Relaxed structures: I4/mcm TlInSe2(100) on F-43m ZnSe(111)B

2 cells of TlInSe2(100) on 8 of ZnSe(111)B, with [010] along [10-1]; the film is strained by +0.7% and −1.1% in the plane and +0.3% along its normal. The learned potential PET-MAD placed the film on the substrate, for up to three pairs of terminations. DFT then relaxed up to 6 Å on each side of the interface, with the rest of the substrate held and the rest of the film rigid, and the same atoms of each slab alone.

The interface (24 In, 104 Se, 24 Tl and 56 Zn atoms), relaxed in r2SCAN+rVV10:
208
Lattice="7.9828 0 0 0 13.8267 0 0 0 60.48" pbc="T T F"
Zn 7.977 2.47 7.413
Zn 1.855 5.685 7.412
Zn 6.133 5.679 7.409
Zn 3.986 9.383 7.413
Zn 2.141 12.592 7.409
Zn 5.846 12.599 7.412
Se 0.002 0.001 7.524
Se 3.99 0.205 7.482
Se 2.165 3.359 7.48
Se 5.807 3.357 7.478
Se 3.993 6.915 7.524
Se 7.982 7.119 7.482
Se 1.815 10.27 7.478
Se 6.156 10.272 7.48
Zn 3.992 0.012 9.928
Zn 2.005 3.452 9.928
Zn 5.976 3.452 9.926
Zn 0.001 6.926 9.928
Zn 1.984 10.365 9.926
Zn 5.997 10.366 9.928
Zn 0.001 0.002 10.011
Zn 3.992 6.915 10.011
Se 1.999 1.155 10.79
Se 5.982 1.155 10.79
Se 3.99 4.605 10.79
Se 7.981 4.609 10.771
Se 1.991 8.068 10.79
Se 5.991 8.068 10.79
Se 3.99 11.522 10.771
Se 7.981 11.518 10.79
Zn 1.996 1.152 13.229
Zn 5.987 1.152 13.229
Zn 0 4.609 13.229
Zn 3.991 4.609 13.229
Zn 1.996 8.066 13.229
Zn 5.987 8.066 13.229
Zn 0 11.522 13.229
Zn 3.991 11.522 13.229
Se 0 2.304 14.044
Se 3.991 2.304 14.044
Se 1.996 5.761 14.044
Se 5.987 5.761 14.044
Se 0 9.218 14.044
Se 3.991 9.218 14.044
Se 1.996 12.675 14.044
Se 5.987 12.675 14.044
Zn 0 2.304 16.488
Zn 3.991 2.304 16.488
Zn 1.996 5.761 16.488
Zn 5.987 5.761 16.488
Zn 0 9.218 16.488
Zn 3.991 9.218 16.488
Zn 1.996 12.675 16.488
Zn 5.987 12.675 16.488
Se 0 0 17.303
Se 3.991 0 17.303
Se 1.996 3.457 17.303
Se 5.987 3.457 17.303
Se 0 6.913 17.303
Se 3.991 6.913 17.303
Se 1.996 10.37 17.303
Se 5.987 10.37 17.303
Zn 0 0 19.747
Zn 3.991 0 19.747
Zn 1.996 3.457 19.747
Zn 5.987 3.457 19.747
Zn 0 6.913 19.747
Zn 3.991 6.913 19.747
Zn 1.996 10.37 19.747
Zn 5.987 10.37 19.747
Se 1.996 1.152 20.562
Se 5.987 1.152 20.562
Se 0 4.609 20.562
Se 3.991 4.609 20.562
Se 1.996 8.066 20.562
Se 5.987 8.066 20.562
Se 0 11.522 20.562
Se 3.991 11.522 20.562
Zn 1.996 1.152 23.006
Zn 5.987 1.152 23.006
Zn 0 4.609 23.006
Zn 3.991 4.609 23.006
Zn 1.996 8.066 23.006
Zn 5.987 8.066 23.006
Zn 0 11.522 23.006
Zn 3.991 11.522 23.006
Se 7.982 2.296 23.809
Se 2.001 5.765 23.778
Se 5.979 5.758 23.779
Se 7.982 9.209 23.809
Se 2.002 12.679 23.778
Se 5.979 12.672 23.78
Se 3.984 2.309 23.882
Se 3.984 9.223 23.881
Zn 7.96 2.335 26.235
Zn 2.017 5.817 26.196
Zn 5.934 5.775 26.199
Zn 7.962 9.251 26.235
Zn 2.022 12.736 26.197
Zn 5.933 12.69 26.202
Zn 4.004 2.233 26.343
Zn 3.999 9.15 26.342
Se 7.954 6.878 27.097
Se 7.956 13.791 27.097
Se 1.934 3.53 27.165
Se 5.994 3.477 27.175
Se 3.989 6.886 27.192
Se 5.993 10.388 27.174
Se 1.935 10.45 27.165
Se 3.991 13.799 27.201
Zn 0.023 4.67 28.242
Zn 0.018 11.583 28.243
Se 1.899 1.443 30.095
Se 1.895 8.354 30.089
Tl 4.516 6.759 30.191
Tl 4.506 13.652 30.215
Se 7.26 4.82 30.503
Se 7.259 11.73 30.505
Tl 4.7 3.057 31.742
In 0.787 6.633 31.654
In 0.784 13.547 31.654
In 0.815 3.086 31.769
In 0.82 9.998 31.768
Tl 4.721 9.952 31.772
Se 2.281 4.896 32.932
Se 2.286 11.809 32.928
Se 7.301 1.376 33.051
Se 7.307 8.29 33.056
Se 3.367 1.369 34.178
Se 6.112 4.823 34.176
Se 3.366 8.282 34.179
Se 6.112 11.735 34.174
Tl 0.754 3.102 35.597
In 4.746 3.096 35.576
Tl 0.757 6.558 35.591
In 4.748 6.553 35.61
Tl 0.754 10.015 35.597
In 4.746 10.009 35.576
Tl 0.757 13.472 35.591
In 4.748 13.467 35.61
Se 6.123 1.385 37.006
Se 3.374 4.811 37.006
Se 6.123 8.298 37.006
Se 3.374 11.724 37.006
Se 2.13 1.384 38.227
Se 7.364 4.809 38.227
Se 2.13 8.297 38.227
Se 7.364 11.722 38.227
Tl 4.748 3.102 39.639
In 0.754 6.553 39.624
Tl 4.746 6.559 39.645
Tl 4.748 10.015 39.639
In 0.754 13.466 39.624
Tl 4.746 13.472 39.645
In 0.757 3.097 39.658
In 0.757 10.01 39.658
Se 7.365 1.354 41.054
Se 2.132 4.842 41.054
Se 7.365 8.267 41.054
Se 2.132 11.755 41.054
Se 3.373 1.352 42.276
Se 6.121 4.84 42.275
Se 3.373 8.266 42.276
Se 6.121 11.754 42.275
Tl 0.754 3.102 43.694
In 4.746 3.096 43.672
Tl 0.757 6.558 43.687
In 4.748 6.553 43.707
Tl 0.754 10.015 43.694
In 4.746 10.009 43.672
Tl 0.757 13.472 43.687
In 4.748 13.467 43.707
Se 6.123 1.385 45.102
Se 3.374 4.811 45.102
Se 6.123 8.298 45.102
Se 3.374 11.724 45.102
Se 2.13 1.384 46.323
Se 7.364 4.809 46.324
Se 2.13 8.297 46.323
Se 7.364 11.722 46.324
Tl 4.748 3.102 47.735
In 0.754 6.553 47.72
Tl 4.746 6.559 47.742
Tl 4.748 10.015 47.735
In 0.754 13.466 47.72
Tl 4.746 13.472 47.742
In 0.757 3.097 47.755
In 0.757 10.01 47.755
Se 7.353 1.358 49.133
Se 2.142 4.836 49.132
Se 7.353 8.271 49.133
Se 2.142 11.749 49.132
Se 3.346 1.369 50.403
Se 6.143 4.83 50.404
Se 3.346 8.283 50.403
Se 6.143 11.743 50.404
Tl 0.76 3.121 51.665
Tl 0.743 6.577 51.657
Tl 0.76 10.034 51.665
Tl 0.743 13.49 51.657
In 4.746 3.098 51.843
In 4.739 6.554 51.848
In 4.746 10.011 51.843
In 4.739 13.468 51.848
Se 6.168 1.37 53.149
Se 3.321 4.822 53.149
Se 6.168 8.283 53.149
Se 3.321 11.736 53.149

The strained slab of I4/mcm TlInSe2(100) alone (24 In, 48 Se and 24 Tl atoms), relaxed in r2SCAN+rVV10:
96
Lattice="7.9828 0 0 0 13.8267 0 0 0 36" pbc="T T F"
Se 2.1 8.262 6.55
Se 2.102 1.353 6.55
Se 7.272 4.803 6.551
Se 7.279 11.718 6.554
In 0.732 3.101 7.881
In 0.66 6.554 7.877
In 0.737 10.011 7.882
In 0.664 13.472 7.879
Tl 4.79 3.21 7.999
Tl 4.568 6.668 8.004
Tl 4.802 10.124 7.999
Tl 4.574 13.579 8.003
Se 7.257 1.392 9.31
Se 2.116 4.849 9.313
Se 7.261 8.304 9.309
Se 2.117 11.762 9.312
Se 3.305 1.358 10.525
Se 6.063 4.834 10.524
Se 3.302 8.272 10.526
Se 6.062 11.749 10.524
Tl 0.692 3.104 11.938
In 4.684 3.098 11.916
Tl 0.695 6.56 11.931
Tl 0.692 10.017 11.938
In 4.684 10.011 11.916
Tl 0.695 13.473 11.931
In 4.686 6.555 11.951
In 4.686 13.469 11.951
Se 6.061 1.387 13.346
Se 3.312 4.812 13.346
Se 6.061 8.3 13.346
Se 3.312 11.726 13.346
Se 2.068 1.385 14.568
Se 7.302 4.811 14.568
Se 2.068 8.299 14.568
Se 7.302 11.724 14.568
In 0.695 3.099 15.999
Tl 4.686 3.103 15.979
In 0.692 6.554 15.964
Tl 4.684 6.56 15.986
In 0.695 10.012 15.999
Tl 4.686 10.017 15.979
In 0.692 13.468 15.964
Tl 4.684 13.474 15.986
Se 7.304 1.355 17.394
Se 2.07 4.843 17.394
Se 7.304 8.269 17.394
Se 2.07 11.757 17.394
Se 3.311 1.354 18.616
Se 6.059 4.842 18.616
Se 3.311 8.267 18.616
Se 6.059 11.756 18.616
Tl 0.692 3.104 20.034
In 4.684 3.098 20.012
Tl 0.695 6.56 20.027
In 4.686 6.555 20.047
Tl 0.692 10.017 20.034
In 4.684 10.011 20.012
Tl 0.695 13.473 20.027
In 4.686 13.469 20.047
Se 6.061 1.387 21.442
Se 3.312 4.812 21.442
Se 6.061 8.3 21.442
Se 3.312 11.726 21.442
Se 2.068 1.385 22.664
Se 7.302 4.811 22.664
Se 2.068 8.299 22.664
Se 7.302 11.724 22.664
In 0.695 3.099 24.095
Tl 4.686 3.103 24.076
In 0.692 6.554 24.06
Tl 4.684 6.56 24.082
In 0.695 10.012 24.095
Tl 4.686 10.017 24.076
In 0.692 13.468 24.06
Tl 4.684 13.474 24.082
Se 7.291 1.359 25.473
Se 2.08 4.838 25.472
Se 7.291 8.273 25.473
Se 2.08 11.751 25.472
Se 3.284 1.371 26.743
Se 6.081 4.831 26.744
Se 3.284 8.284 26.743
Se 6.081 11.745 26.744
Tl 0.699 3.123 28.005
Tl 0.681 6.579 27.997
Tl 0.699 10.036 28.005
Tl 0.681 13.492 27.997
In 4.684 3.1 28.183
In 4.677 6.556 28.189
In 4.684 10.013 28.183
In 4.677 13.469 28.189
Se 6.106 1.371 29.49
Se 3.26 4.824 29.489
Se 6.106 8.285 29.49
Se 3.26 11.737 29.489

The interface (24 In, 104 Se, 24 Tl and 56 Zn atoms), relaxed in r2SCAN+rVV10:
208
Lattice="7.9828 0 0 0 13.8267 0 0 0 61.44" pbc="T T F"
Se 2.043 5.758 6.773
Se 6.034 12.671 6.773
Zn 1.997 3.749 8.315
Zn 0.309 6.744 8.306
Zn 5.988 10.662 8.315
Zn 4.301 13.658 8.306
Zn 3.81 6.816 8.438
Zn 7.802 13.73 8.438
Se 2.009 1.163 8.908
Se 6.001 8.076 8.908
Zn 5.981 3.469 9.252
Zn 1.99 10.383 9.252
Se 5.97 1.156 9.499
Se 0.004 4.612 9.488
Se 3.976 4.603 9.512
Se 1.978 8.069 9.499
Se 3.995 11.525 9.488
Se 7.968 11.517 9.512
Zn 2 1.157 11.547
Zn 5.991 8.07 11.547
Zn 5.987 1.156 11.914
Zn 3.998 4.605 11.922
Zn 7.979 4.608 11.908
Zn 1.996 8.069 11.914
Zn 0.006 11.518 11.922
Zn 3.987 11.522 11.908
Se 0 2.304 12.629
Se 3.991 2.304 12.629
Se 1.996 5.761 12.629
Se 5.987 5.761 12.629
Se 0 9.218 12.629
Se 3.991 9.218 12.629
Se 1.996 12.675 12.629
Se 5.987 12.675 12.629
Zn 0 2.304 15.073
Zn 3.991 2.304 15.073
Zn 1.996 5.761 15.073
Zn 5.987 5.761 15.073
Zn 0 9.218 15.073
Zn 3.991 9.218 15.073
Zn 1.996 12.675 15.073
Zn 5.987 12.675 15.073
Se 0 0 15.888
Se 3.991 0 15.888
Se 1.996 3.457 15.888
Se 5.987 3.457 15.888
Se 0 6.913 15.888
Se 3.991 6.913 15.888
Se 1.996 10.37 15.888
Se 5.987 10.37 15.888
Zn 0 0 18.332
Zn 3.991 0 18.332
Zn 1.996 3.457 18.332
Zn 5.987 3.457 18.332
Zn 0 6.913 18.332
Zn 3.991 6.913 18.332
Zn 1.996 10.37 18.332
Zn 5.987 10.37 18.332
Se 1.996 1.152 19.147
Se 5.987 1.152 19.147
Se 0 4.609 19.147
Se 3.991 4.609 19.147
Se 1.996 8.066 19.147
Se 5.987 8.066 19.147
Se 0 11.522 19.147
Se 3.991 11.522 19.147
Zn 1.996 1.152 21.591
Zn 5.987 1.152 21.591
Zn 0 4.609 21.591
Zn 3.991 4.609 21.591
Zn 1.996 8.066 21.591
Zn 5.987 8.066 21.591
Zn 0 11.522 21.591
Zn 3.991 11.522 21.591
Se 0 2.304 22.406
Se 3.991 2.304 22.406
Se 1.996 5.761 22.406
Se 5.987 5.761 22.406
Se 0 9.218 22.406
Se 3.991 9.218 22.406
Se 1.996 12.675 22.406
Se 5.987 12.675 22.406
Zn 7.948 2.312 24.844
Zn 6.006 5.734 24.846
Zn 2.003 5.763 24.837
Zn 0.014 9.241 24.848
Zn 5.984 12.668 24.845
Zn 4.01 2.304 24.851
Zn 3.987 9.223 24.858
Zn 1.99 12.653 24.855
Se 1.985 3.429 25.633
Se 5.978 3.457 25.64
Se 2.002 10.362 25.631
Se 0.009 0.014 25.67
Se 3.97 -0.001 25.681
Se 4.026 6.904 25.663
Se 7.979 6.934 25.655
Se 5.99 10.353 25.704
Zn 1.923 3.906 28.007
Zn 3.579 6.577 28.028
Zn 0.456 6.686 28.029
Zn 5.961 3.467 28.087
Zn 1.997 10.346 28.072
Zn 6.008 10.903 28.095
Zn 4.42 13.572 28.065
Zn 7.538 13.61 28.055
Se 7.907 4.623 29.033
Se 5.96 1.232 29.072
Se 3.953 4.484 29.075
Se 2.075 8.082 29.052
Se 0.093 11.537 29.059
Se 3.924 11.477 29.08
Se 0.715 2.376 31.698
Se 5.813 5.967 31.745
Se 0.545 9.379 31.843
Se 5.788 12.816 31.867
In 7.306 4.188 32.944
In 7.263 0.722 33.087
Tl 3.387 4.29 33.06
Tl 3.045 7.738 33.122
Tl 3.241 11.179 33.123
Tl 3.259 0.828 33.222
In 7.148 7.642 33.184
In 7.179 11.102 33.207
Se 5.86 2.521 34.422
Se 0.681 5.884 34.453
Se 0.686 12.834 34.536
Se 5.729 9.364 34.581
Se 1.862 2.426 35.703
Se 4.593 5.901 35.699
Se 1.839 9.338 35.713
Se 4.604 12.816 35.708
In 3.228 0.709 37.138
Tl 7.22 0.714 37.118
In 3.225 4.165 37.103
Tl 7.217 4.171 37.125
In 3.228 7.622 37.138
Tl 7.22 7.627 37.118
In 3.225 11.078 37.103
Tl 7.217 11.084 37.125
Se 4.603 2.454 38.533
Se 1.854 5.879 38.533
Se 4.603 9.367 38.533
Se 1.854 12.793 38.533
Se 0.609 2.453 39.754
Se 5.844 5.878 39.755
Se 0.609 9.366 39.754
Se 5.844 12.791 39.755
Tl 3.225 0.714 41.173
In 7.217 0.708 41.151
Tl 3.228 4.17 41.166
In 7.219 4.165 41.186
Tl 3.225 7.627 41.173
In 7.217 7.621 41.151
Tl 3.228 11.084 41.166
In 7.219 11.079 41.186
Se 5.845 2.422 42.581
Se 0.611 5.91 42.581
Se 5.845 9.336 42.581
Se 0.611 12.824 42.581
Se 1.852 2.421 43.803
Se 4.601 5.909 43.803
Se 1.852 9.334 43.803
Se 4.601 12.823 43.803
In 3.228 0.709 45.234
Tl 7.22 0.714 45.214
In 3.225 4.165 45.199
Tl 7.217 4.171 45.221
In 3.228 7.622 45.234
Tl 7.22 7.627 45.214
In 3.225 11.078 45.199
Tl 7.217 11.084 45.221
Se 4.603 2.454 46.629
Se 1.854 5.879 46.629
Se 4.603 9.367 46.629
Se 1.854 12.793 46.629
Se 0.609 2.453 47.85
Se 5.844 5.878 47.851
Se 0.609 9.366 47.85
Se 5.844 12.791 47.851
In 7.217 0.708 49.247
In 7.217 7.621 49.247
Tl 3.225 0.714 49.269
Tl 3.228 4.17 49.262
In 7.219 4.165 49.282
Tl 3.225 7.627 49.269
Tl 3.228 11.084 49.262
In 7.219 11.079 49.282
Se 5.833 2.426 50.66
Se 0.622 5.905 50.659
Se 5.833 9.34 50.66
Se 0.622 12.818 50.659
Se 1.825 2.438 51.93
Se 4.623 5.898 51.931
Se 1.825 9.351 51.93
Se 4.623 12.812 51.931
Tl 7.205 0.732 53.184
Tl 7.223 4.189 53.192
Tl 7.205 7.646 53.184
Tl 7.223 11.103 53.192
In 3.219 0.71 53.375
In 3.225 4.167 53.37
In 3.219 7.623 53.375
In 3.225 11.08 53.37
Se 4.648 2.438 54.677
Se 1.801 5.891 54.676
Se 4.648 9.352 54.677
Se 1.801 12.804 54.676
